Relaxed structures from a DFT study of interstitial O near the interface of amorphous Al2O3 on amorphous InGaZnO4

They can include metastable forms and reference structures, such as a clean host or a free molecule. Learned potentials proposed many of the starting structures, and made any amorphous part.

A periodic cell (Al52Ga20In20O159Zn20, charge +1, net moment 1 μB), relaxed in r2SCAN:
271
Lattice="11 0 0 0 11 0 0 0 25.6374" pbc="T T T"
O 7.578 9.488 0.226
Ga 8.299 3.761 0.314
O 0.283 9.927 0.252
In 2.577 3.955 0.498
Zn 6.963 0.264 0.683
Zn 3.558 0.54 0.682
O 5.701 7.197 0.658
Ga 5.697 5.311 1.067
O 8.974 5.336 1.094
In 3.576 7.515 1.086
O 1.394 7.728 1.145
In 9.415 9.095 1.05
O 5.859 3.238 1.173
In 10.952 6.153 1.175
O 3.844 5.386 1.332
O 3.099 2.207 1.64
O 9.087 2.665 1.603
Zn 10.989 2.905 1.644
O 3.346 9.82 1.604
O 0.423 0.984 1.749
Zn 1.47 9.649 1.85
O 0.931 4.481 2.187
O 5.831 0.287 2.355
O 8.791 10.62 2.446
O 9.644 7.555 2.538
Ga 5.783 2.12 2.561
O 6.394 5.569 2.854
Zn 8.445 5.83 2.943
Ga 10.366 0.311 3.075
O 4.285 7.707 3.095
Ga 2.839 2.022 3.429
Zn 8.842 2.888 3.495
O 0.395 9.739 3.502
In 4.269 9.885 3.497
O 1.046 6.725 3.724
O 7.146 2.107 3.82
O 4.588 2.69 3.883
Zn 4.964 4.704 3.926
Ga 1.333 4.882 3.975
Ga 10.73 7.992 3.977
In 7.37 10.925 4.108
O 2.911 0.369 4.175
O 9.356 4.556 4.247
Zn 2.866 7.129 4.287
In 6.023 7.33 4.276
O 1.64 3.012 4.36
O 10.1 1.476 4.474
O 6.019 9.398 4.479
O 3.198 5.196 4.564
O 7.924 6.907 4.968
Zn 1.6 10.196 5.034
O 2.952 8.839 5.149
O 8.768 10.045 5.433
Ga 5.744 2.435 5.467
O 6.153 4.258 5.493
Zn 0.124 2.949 5.634
O 10.655 8.125 5.784
O 6.632 0.918 5.946
O 0.845 4.894 5.908
In 8.246 5.002 5.923
O 5.053 6.838 6.111
In 9.774 0.521 6.437
In 2.803 4.028 6.359
O 4.184 2.322 6.581
In 8.651 8.235 6.559
Zn 0.268 6.519 6.729
O 0.817 10.738 6.729
O 9.759 2.593 7.026
In 3.868 8.28 6.951
Zn 2.769 0.921 7.083
O 1.521 2.497 7.147
Zn 5.618 5.376 7.315
O 4.149 10.39 7.317
O 9.363 6.298 7.364
O 1.739 7.656 7.621
In 6.34 10.806 7.638
O 7.396 4.375 7.74
O 7.045 8.811 7.789
Ga 0.817 9.271 7.873
O 3.986 4.496 8.023
O 8.437 0.393 8.101
In 8.097 2.52 8.444
Ga 4.447 2.698 8.526
O 10.125 9.018 8.609
O 6.101 1.843 8.665
In 0.258 3.016 8.742
Zn 8.43 5.505 8.958
O 3.33 1.175 9.113
O 4.183 8.322 9.065
O 5.922 6.12 9.197
Ga 3.872 10.22 9.23
O 1.942 9.762 9.342
O 10.937 1.136 9.597
O 9.437 3.839 9.56
Zn 2.232 7.601 9.593
In 6.309 8.147 9.645
O 5.707 10.365 9.815
In 9.375 10.844 9.892
O 1.658 3.885 10.005
Zn 1.631 0.508 10.13
Ga 9.928 7.817 10.081
O 8.266 6.981 10.199
O 4.59 3.439 10.342
Ga 4.701 5.305 10.276
O 0.463 6.911 10.394
Zn 6.194 1.221 10.552
O 8.16 1.49 10.599
O 3.187 6.384 10.756
Ga 2.941 3.04 11.098
O 9.386 9.219 11.2
In 9.161 3.039 11.546
In 1.213 5.302 11.595
O 2.355 1.399 11.657
O 3.41 9.356 11.821
O 5.43 5.902 11.983
Zn 7.507 6.341 11.993
Ga 4.231 7.486 11.968
O 5.917 8.448 11.983
O 5.311 1.182 12.23
O 10.933 3.602 12.297
O 10.668 10.826 12.301
O 8.135 4.597 12.413
Zn 5.055 10.295 12.354
O 2.84 4.17 12.535
O 10.46 1.009 12.891
Ga 9.787 9.009 13.048
Ga 1.453 1.376 13.183
O 8.325 7.751 13.274
Ga 2.344 9.118 13.343
Zn 4.399 4.828 13.403
O 0.556 8.343 13.405
O 3.26 7.348 13.497
O 0.557 5.622 13.598
Ga 6.03 1.964 13.689
O 7.908 2.132 13.733
Ga 6.711 8.441 13.804
O 5.935 3.772 13.97
O 1.725 10.793 13.984
Al 0.039 4.016 14.075
Al 7.779 4.056 14.056
O 6.271 10.195 14.093
O 0.985 2.544 14.401
Al 0.665 7.006 14.6
O 9.474 9.977 14.601
O 9.44 3.809 14.872
In 9.294 1.073 14.965
O 7.47 5.574 15.037
O 3.166 9.2 15.134
O 5.75 7.606 15.245
O 4.154 5.676 15.314
Al 3.671 7.483 15.323
O 5.347 1.45 15.381
O 10.229 7.242 15.579
O 1.987 6.764 15.702
Al 6.178 10.916 15.705
O 3.082 3.406 15.848
Al 5.842 5.709 15.846
Al 2.041 10.412 15.753
Al 8.669 6.494 16.023
Al 9.852 8.973 16.028
O 0.667 4.286 16.091
Al 2.466 5.061 16.089
Al 1.422 2.549 16.16
O 7.81 0.301 16.294
O 2.258 1.021 16.343
Al 4.614 2.761 16.425
O 8.211 8.243 16.362
O 0.481 9.675 16.378
O 10.55 1.896 16.514
Al 9.836 3.611 16.701
O 5.763 4.104 16.769
O 5.534 9.737 16.822
Al 6.542 8.221 16.958
O 8.937 5.166 17.197
O 8.086 2.812 17.251
O 3.962 7.639 17.307
O 6.655 6.393 17.387
Al 7.292 4.337 17.631
O 2.732 10.152 17.672
Al 7.885 1.17 17.838
O 4.303 1.944 17.946
O 2.522 5.222 17.861
Al 4.191 9.285 17.866
O 1.546 2.607 18.092
Al 0.968 9.589 18.107
Al 2.639 1.067 18.178
Al 2.738 6.877 18.366
O 10.322 3.53 18.523
O 1.381 7.956 18.577
O 10.199 9.111 18.601
O 6.473 0.537 18.676
Al 10.888 1.808 18.686
Al 1.164 4.33 18.676
O 6.764 8.508 18.733
O 0.891 0.227 18.84
O 9.328 0.829 18.788
O 0.122 5.763 18.911
Al 9.462 5.061 19.248
Al 7.214 6.793 19.169
O 7.483 4.742 19.344
Al 10.699 7.451 19.305
O 8.949 6.843 19.363
Al 5.113 1.516 19.499
O 4.551 9.341 19.644
Al 9.473 10.312 19.688
Al 6.379 9.968 19.818
O 3.34 0.884 19.904
O 3.462 6.744 19.974
O 1.885 4.259 20.37
O 5.953 6.389 20.358
O 0.454 1.931 20.47
O 5.997 2.802 20.467
O 7.988 10.195 20.538
Al 0.979 0.212 20.741
Al 6.16 4.625 20.8
Al 4.851 7.763 20.764
O 5.561 0.351 20.904
O 2.062 9.765 20.858
O 9.786 4.712 20.969
O 0.115 7.482 21.03
Al 3.758 10.463 20.975
Al 2.959 5.484 21.093
O 10.446 10.39 21.107
Al 1.308 3.011 21.502
O 6.209 8.779 21.47
O 4.389 4.575 21.647
Al 6.605 1.657 21.835
Al 0.07 5.79 21.846
Al 1.667 8.185 21.795
O 3.621 8.275 22.019
O 1.841 6.298 22.189
Al 7.593 9.62 22.162
O 8.271 2.345 22.261
O 7.194 4.863 22.309
Al 8.874 4.199 22.408
O 2.704 2.463 22.511
O 1.006 0.486 22.552
O 0.46 3.997 22.66
O 3.868 10.939 22.781
Al 4.153 3.376 22.929
Al 10.613 10.255 22.894
O 6.991 0.108 23.027
O 9.067 9.087 23.009
O 5.617 2.401 23.139
O 9.793 5.944 23.115
Al 2.476 0.867 23.326
O 0.774 8.876 23.292
O 5.028 6.452 23.596
Al 4.149 7.923 23.647
Al 6.582 5.772 23.711
Al 9.283 7.47 23.778
Al 5.352 10.841 23.76
Al 8.712 1.73 23.883
O 10.006 0.542 24.205
O 9.32 3.548 24.213
O 7.582 7.177 24.2
Al 0.103 3.955 24.349
O 5.364 9.134 24.261
O 4.068 3.49 24.694
O 2.833 8.056 24.779
O 2.152 0.545 24.983
Al 5.719 2.652 25.027
Al 1.051 8.406 25.026
O 6.699 4.62 25.097
O 5.205 0.821 25.246
O 7.508 1.963 25.188
O 1.003 5.169 25.228
O 10.274 7.675 25.241
Al 6.561 8.232 25.209
O 0.596 2.594 25.355
Al 0.449 0.76 25.516

A periodic cell (Al52Ga20In20O159Zn20, charge +1, net moment 1 μB), relaxed in HSE06:
271
Lattice="11 0 0 0 11 0 0 0 25.6374" pbc="T T T"
O 7.573 9.47 0.224
O 0.255 9.917 0.234
Ga 8.297 3.759 0.297
In 2.583 3.966 0.485
O 5.683 7.205 0.619
Zn 6.916 0.235 0.656
Zn 3.533 0.559 0.667
Ga 5.686 5.324 1.046
In 9.405 9.085 1.042
O 8.982 5.334 1.059
In 10.952 6.144 1.132
In 3.573 7.531 1.06
O 1.391 7.722 1.112
O 5.846 3.238 1.163
O 3.836 5.407 1.292
O 3.063 2.223 1.632
O 9.082 2.69 1.604
Zn 10.992 2.902 1.615
O 3.336 9.836 1.598
O 0.394 0.971 1.726
Zn 1.46 9.656 1.815
O 0.917 4.495 2.176
O 5.828 0.3 2.338
O 9.663 7.544 2.505
O 8.803 10.582 2.474
Ga 5.808 2.123 2.551
O 6.385 5.595 2.828
Zn 8.443 5.82 2.903
Ga 10.369 0.304 3.076
O 4.295 7.731 3.063
Ga 2.854 2.035 3.428
Zn 8.856 2.878 3.504
O 0.413 9.739 3.483
In 4.271 9.906 3.473
O 1.081 6.74 3.705
O 7.157 2.093 3.813
O 4.607 2.692 3.864
Zn 4.994 4.7 3.925
Ga 10.754 7.988 3.932
Ga 1.361 4.901 3.953
In 7.381 10.933 4.116
O 2.92 0.381 4.17
O 9.324 4.571 4.237
O 1.657 3.04 4.342
Zn 2.894 7.142 4.265
In 6.014 7.356 4.255
O 6.026 9.415 4.426
O 10.125 1.473 4.474
O 3.225 5.207 4.55
O 7.898 6.935 4.953
Zn 1.605 10.182 5.026
O 2.978 8.848 5.135
Ga 5.754 2.447 5.459
O 6.18 4.262 5.484
O 8.758 10.103 5.478
Zn 0.15 2.979 5.624
O 10.631 8.142 5.725
O 6.629 0.931 5.943
O 0.875 4.942 5.89
In 8.248 5.048 5.904
O 5.066 6.875 6.101
In 2.824 4.074 6.348
In 9.808 0.548 6.469
In 8.642 8.258 6.504
O 4.2 2.372 6.565
Zn 0.285 6.582 6.704
O 0.84 10.752 6.723
In 3.885 8.321 6.931
Zn 2.809 0.97 7.049
O 9.779 2.622 7.013
O 1.549 2.558 7.132
Zn 5.642 5.419 7.32
O 9.367 6.36 7.324
O 4.196 10.418 7.284
O 1.736 7.732 7.636
In 6.406 10.842 7.645
O 7.434 4.44 7.73
O 7.086 8.846 7.786
O 4.012 4.532 8.002
Ga 0.859 9.36 7.953
O 8.478 0.437 8.135
In 8.12 2.577 8.421
Ga 4.473 2.744 8.516
O 6.13 1.901 8.656
In 0.282 3.066 8.714
O 10.19 9.111 8.723
Zn 8.473 5.614 8.937
O 4.222 8.353 9.026
O 3.381 1.217 9.066
O 5.982 6.152 9.226
Ga 3.92 10.258 9.173
O 0.029 1.135 9.421
O 2.025 9.826 9.373
O 9.476 3.918 9.522
Zn 2.266 7.617 9.594
In 6.323 8.187 9.623
O 5.734 10.398 9.79
In 9.46 10.947 9.948
O 1.648 3.898 10.031
Zn 1.717 0.623 10.087
O 8.331 7.086 10.238
Ga 10 7.926 10.189
O 4.584 3.487 10.338
Ga 4.741 5.344 10.292
O 0.497 6.934 10.443
Zn 6.229 1.251 10.546
O 8.192 1.599 10.535
O 3.239 6.42 10.746
Ga 2.952 3.089 11.126
O 9.675 9.377 11.343
In 9.143 3.161 11.486
In 1.185 5.302 11.618
O 2.45 1.42 11.676
O 3.409 9.326 11.903
O 5.449 5.922 11.997
Zn 7.5 6.352 11.987
Ga 4.242 7.503 11.986
O 5.922 8.466 11.984
O 10.836 0.68 12.165
O 5.362 1.182 12.234
O 10.922 3.55 12.291
Zn 5.033 10.311 12.392
O 2.815 4.224 12.544
O 8.101 4.601 12.453
O 9.718 0.869 12.793
Ga 9.778 8.924 13.14
Ga 1.447 1.263 13.15
O 8.294 7.755 13.279
Zn 4.372 4.885 13.416
Ga 2.329 9.035 13.392
O 3.288 7.287 13.525
O 0.544 8.271 13.463
O 0.493 5.57 13.609
Ga 5.965 1.99 13.729
Ga 6.675 8.432 13.817
O 7.804 2.153 13.888
O 5.877 3.801 13.997
O 1.685 10.707 13.998
Al 0.023 3.938 14.077
Al 7.749 4.027 14.095
O 6.238 10.175 14.124
O 0.882 2.396 14.379
Al 0.621 6.927 14.644
O 9.525 9.975 14.63
O 9.429 3.771 14.889
In 9.248 1.091 15.018
O 7.465 5.542 15.072
O 3.138 9.142 15.168
O 5.744 7.569 15.256
O 5.297 1.425 15.404
O 4.138 5.641 15.369
Al 3.652 7.434 15.357
O 10.192 7.209 15.617
O 1.965 6.703 15.711
Al 6.15 10.903 15.727
O 3.056 3.356 15.833
Al 2.016 10.362 15.77
Al 5.834 5.662 15.858
O 0.662 4.225 16.048
Al 1.394 2.491 16.137
Al 2.45 5.006 16.101
Al 8.624 6.476 16.082
Al 9.847 8.948 16.066
O 7.782 0.273 16.318
O 2.237 0.973 16.348
Al 4.584 2.736 16.447
O 8.194 8.24 16.377
O 0.475 9.627 16.411
O 10.529 1.865 16.547
Al 9.83 3.586 16.709
O 5.749 4.069 16.798
O 5.511 9.709 16.831
Al 6.521 8.197 16.961
O 8.931 5.129 17.221
O 8.078 2.78 17.274
O 3.943 7.603 17.323
O 6.671 6.367 17.382
Al 7.284 4.299 17.646
O 2.717 10.12 17.691
Al 7.862 1.142 17.859
O 2.494 5.181 17.868
Al 4.174 9.251 17.874
O 4.273 1.921 17.964
O 1.53 2.574 18.083
Al 0.965 9.555 18.133
Al 2.618 1.036 18.184
Al 2.719 6.836 18.374
O 10.321 3.51 18.527
O 1.368 7.919 18.593
O 10.19 9.079 18.609
O 6.446 0.512 18.686
Al 10.873 1.778 18.668
Al 1.148 4.288 18.694
O 6.731 8.471 18.737
O 0.872 0.199 18.84
O 9.312 0.801 18.792
O 0.115 5.731 18.931
Al 9.451 5.037 19.247
Al 7.2 6.763 19.172
O 8.936 6.816 19.349
Al 10.686 7.42 19.312
O 7.465 4.72 19.352
Al 5.085 1.482 19.511
O 4.533 9.315 19.648
Al 9.464 10.286 19.686
Al 6.357 9.939 19.824
O 3.32 0.845 19.911
O 3.458 6.71 19.974
O 1.883 4.229 20.375
O 5.943 6.364 20.363
O 0.447 1.912 20.457
O 5.972 2.78 20.468
O 7.974 10.163 20.524
Al 0.962 0.195 20.735
Al 6.142 4.602 20.805
Al 4.843 7.739 20.76
O 2.029 9.739 20.85
O 5.547 0.327 20.913
O 9.763 4.694 20.969
O 0.087 7.462 21.035
Al 3.73 10.417 20.979
Al 2.947 5.46 21.096
O 10.427 10.381 21.106
Al 1.295 2.985 21.5
O 6.197 8.763 21.463
O 4.374 4.553 21.656
Al 6.592 1.643 21.826
Al 0.053 5.767 21.837
Al 1.641 8.166 21.787
O 3.607 8.279 22
O 1.824 6.286 22.172
Al 7.58 9.608 22.152
O 8.249 2.338 22.252
O 7.175 4.846 22.311
Al 8.853 4.188 22.406
O 0.988 0.473 22.541
O 2.686 2.444 22.515
O 0.449 3.983 22.646
O 3.844 10.922 22.775
Al 4.141 3.345 22.924
Al 10.594 10.243 22.887
O 6.992 0.103 23.016
O 9.052 9.074 22.997
O 5.596 2.363 23.136
O 9.782 5.927 23.11
Al 2.454 0.846 23.317
O 0.756 8.864 23.28
O 5.027 6.477 23.564
Al 4.147 7.944 23.628
Al 6.567 5.773 23.701
Al 5.342 10.858 23.73
Al 9.279 7.459 23.763
Al 8.687 1.717 23.868
O 9.982 0.53 24.185
O 9.305 3.535 24.197
O 7.577 7.171 24.181
O 5.368 9.15 24.235
Al 0.09 3.933 24.331
O 4.064 3.482 24.684
O 2.832 8.073 24.761
O 2.126 0.531 24.971
Al 5.711 2.647 25.024
Al 1.041 8.407 25.01
O 6.686 4.627 25.092
O 5.189 0.816 25.232
O 7.495 1.962 25.179
O 1.002 5.132 25.214
O 10.268 7.668 25.224
Al 6.555 8.232 25.178
O 0.564 2.572 25.332
Al 0.422 0.749 25.497

A periodic cell (Al52Ga20In20O159Zn20, charge +1, net moment 1 μB), relaxed in HSE06:
271
Lattice="11 0 0 0 11 0 0 0 25.6374" pbc="T T T"
O 7.571 9.472 0.225
O 0.253 9.918 0.235
Ga 8.295 3.76 0.298
In 2.582 3.967 0.487
O 5.681 7.206 0.621
Zn 6.914 0.236 0.657
Zn 3.531 0.56 0.668
Ga 5.684 5.325 1.047
In 9.403 9.086 1.043
O 8.979 5.335 1.06
In 10.95 6.145 1.134
In 3.571 7.532 1.062
O 1.389 7.723 1.113
O 5.845 3.239 1.163
O 3.834 5.408 1.293
O 3.062 2.224 1.633
O 9.08 2.691 1.605
Zn 10.99 2.903 1.616
O 3.335 9.837 1.599
O 0.393 0.972 1.727
Zn 1.458 9.657 1.816
O 0.916 4.496 2.177
O 5.826 0.301 2.339
O 9.661 7.545 2.506
O 8.802 10.583 2.475
Ga 5.806 2.124 2.552
O 6.383 5.595 2.829
Zn 8.441 5.821 2.904
Ga 10.368 0.304 3.077
O 4.293 7.733 3.064
Ga 2.853 2.036 3.429
Zn 8.855 2.879 3.505
O 0.411 9.74 3.484
In 4.269 9.907 3.474
O 1.079 6.74 3.706
O 7.155 2.094 3.814
O 4.606 2.693 3.865
Zn 4.992 4.701 3.926
Ga 10.752 7.989 3.933
Ga 1.359 4.902 3.954
In 7.379 10.934 4.116
O 2.919 0.382 4.172
O 9.322 4.571 4.238
O 1.656 3.04 4.343
Zn 2.892 7.142 4.266
In 6.012 7.357 4.254
O 6.024 9.416 4.427
O 10.123 1.474 4.475
O 3.224 5.208 4.552
O 7.896 6.936 4.952
Zn 1.604 10.183 5.027
O 2.976 8.849 5.136
Ga 5.753 2.448 5.46
O 6.178 4.264 5.485
O 8.756 10.103 5.478
Zn 0.15 2.979 5.626
O 10.629 8.143 5.726
O 6.629 0.933 5.944
O 0.873 4.942 5.892
In 8.245 5.049 5.905
O 5.065 6.876 6.102
In 2.823 4.075 6.349
In 9.806 0.548 6.469
In 8.639 8.259 6.503
O 4.2 2.374 6.566
Zn 0.283 6.583 6.705
O 0.838 10.753 6.724
In 3.884 8.322 6.932
Zn 2.809 0.971 7.05
O 9.778 2.622 7.015
O 1.548 2.559 7.133
Zn 5.64 5.42 7.32
O 9.365 6.362 7.325
O 4.195 10.419 7.285
O 1.734 7.733 7.637
In 6.404 10.843 7.646
O 7.432 4.441 7.731
O 7.085 8.846 7.787
O 4.011 4.533 8.004
Ga 0.857 9.361 7.954
O 8.477 0.438 8.136
In 8.119 2.578 8.421
Ga 4.473 2.745 8.518
O 6.129 1.901 8.658
In 0.281 3.067 8.715
O 10.19 9.113 8.725
Zn 8.471 5.615 8.937
O 4.22 8.354 9.027
O 3.381 1.217 9.067
O 5.98 6.153 9.227
Ga 3.92 10.258 9.174
O 0.028 1.137 9.424
O 2.024 9.827 9.374
O 9.475 3.919 9.523
Zn 2.265 7.617 9.594
In 6.322 8.187 9.624
O 5.734 10.398 9.791
In 9.459 10.947 9.95
O 1.647 3.899 10.032
Zn 1.717 0.624 10.088
O 8.33 7.087 10.239
Ga 9.998 7.927 10.191
O 4.582 3.488 10.339
Ga 4.739 5.345 10.292
O 0.495 6.935 10.445
Zn 6.229 1.251 10.547
O 8.191 1.6 10.537
O 3.238 6.421 10.747
Ga 2.95 3.09 11.127
O 9.674 9.378 11.345
In 9.141 3.162 11.487
In 1.183 5.303 11.619
O 2.449 1.421 11.677
O 3.407 9.327 11.904
O 5.448 5.923 11.998
Zn 7.497 6.353 11.988
Ga 4.241 7.504 11.987
O 5.92 8.467 11.985
O 10.834 0.68 12.168
O 5.361 1.182 12.235
O 10.92 3.551 12.292
Zn 5.031 10.311 12.393
O 2.813 4.226 12.546
O 8.099 4.602 12.454
O 9.716 0.871 12.795
Ga 9.776 8.925 13.142
Ga 1.444 1.264 13.151
O 8.292 7.756 13.281
Zn 4.37 4.887 13.418
Ga 2.327 9.036 13.394
O 3.287 7.288 13.526
O 0.542 8.272 13.465
O 0.491 5.57 13.61
Ga 5.962 1.99 13.731
Ga 6.673 8.433 13.819
O 7.801 2.153 13.89
O 5.875 3.802 13.998
O 1.683 10.708 14
Al 0.02 3.939 14.078
Al 7.747 4.027 14.095
O 6.236 10.175 14.126
O 0.881 2.397 14.38
Al 0.619 6.927 14.646
O 9.523 9.975 14.632
O 9.427 3.771 14.89
In 9.245 1.092 15.019
O 7.463 5.543 15.073
O 3.136 9.143 15.169
O 5.741 7.57 15.257
O 5.294 1.425 15.405
O 4.136 5.642 15.371
Al 3.65 7.434 15.358
O 10.19 7.21 15.618
O 1.963 6.703 15.712
Al 6.148 10.904 15.729
O 3.054 3.357 15.834
Al 2.014 10.363 15.772
Al 5.832 5.663 15.859
O 0.66 4.226 16.049
Al 1.392 2.492 16.138
Al 2.447 5.007 16.102
Al 8.622 6.476 16.084
Al 9.845 8.949 16.068
O 7.78 0.274 16.319
O 2.235 0.974 16.349
Al 4.582 2.737 16.449
O 8.192 8.241 16.378
O 0.473 9.627 16.413
O 10.527 1.866 16.548
Al 9.828 3.586 16.71
O 5.747 4.07 16.799
O 5.508 9.709 16.832
Al 6.519 8.198 16.962
O 8.929 5.129 17.222
O 8.076 2.78 17.275
O 3.941 7.604 17.324
O 6.67 6.367 17.384
Al 7.282 4.3 17.648
O 2.715 10.121 17.692
Al 7.86 1.142 17.86
O 2.492 5.181 17.87
Al 4.171 9.251 17.876
O 4.271 1.921 17.966
O 1.528 2.575 18.084
Al 0.963 9.555 18.134
Al 2.616 1.037 18.185
Al 2.716 6.836 18.375
O 10.319 3.51 18.528
O 1.366 7.919 18.594
O 10.188 9.08 18.61
O 6.444 0.513 18.687
Al 10.871 1.779 18.67
Al 1.146 4.288 18.696
O 6.728 8.472 18.738
O 0.87 0.2 18.842
O 9.31 0.801 18.793
O 0.113 5.732 18.932
Al 9.449 5.037 19.249
Al 7.199 6.764 19.174
O 8.934 6.817 19.35
Al 10.684 7.421 19.313
O 7.463 4.721 19.354
Al 5.083 1.483 19.513
O 4.531 9.315 19.649
Al 9.462 10.287 19.688
Al 6.355 9.94 19.825
O 3.318 0.845 19.912
O 3.456 6.711 19.976
O 1.881 4.23 20.376
O 5.941 6.365 20.364
O 0.445 1.913 20.459
O 5.97 2.781 20.47
O 7.972 10.163 20.525
Al 0.96 0.196 20.736
Al 6.14 4.602 20.806
Al 4.841 7.739 20.762
O 5.544 0.327 20.914
O 2.027 9.739 20.851
O 9.761 4.695 20.971
O 0.085 7.462 21.037
Al 3.728 10.418 20.98
Al 2.945 5.461 21.098
O 10.425 10.382 21.107
Al 1.293 2.986 21.501
O 6.195 8.764 21.464
O 4.372 4.554 21.658
Al 6.59 1.644 21.828
Al 0.051 5.768 21.838
Al 1.639 8.167 21.788
O 3.604 8.28 22.001
O 1.822 6.287 22.174
Al 7.577 9.608 22.154
O 8.247 2.339 22.254
O 7.173 4.847 22.313
Al 8.851 4.189 22.407
O 0.986 0.474 22.542
O 2.684 2.445 22.517
O 0.447 3.984 22.647
O 3.841 10.922 22.776
Al 4.138 3.346 22.926
Al 10.592 10.244 22.888
O 6.99 0.103 23.017
O 9.05 9.075 22.998
O 5.594 2.364 23.137
O 9.78 5.928 23.111
Al 2.452 0.847 23.318
O 0.754 8.865 23.282
O 5.026 6.478 23.565
Al 4.144 7.945 23.629
Al 6.565 5.774 23.702
Al 5.34 10.858 23.732
Al 9.277 7.46 23.764
Al 8.687 1.719 23.87
O 9.98 0.532 24.187
O 9.304 3.537 24.198
O 7.574 7.172 24.182
O 5.366 9.15 24.236
Al 0.088 3.934 24.332
O 4.062 3.483 24.686
O 2.83 8.074 24.762
O 2.124 0.532 24.973
Al 5.71 2.647 25.025
Al 1.039 8.408 25.011
O 6.684 4.628 25.093
O 5.187 0.817 25.233
O 7.494 1.963 25.18
O 1 5.133 25.215
O 10.266 7.669 25.225
Al 6.553 8.233 25.18
O 0.563 2.573 25.333
Al 0.42 0.75 25.499
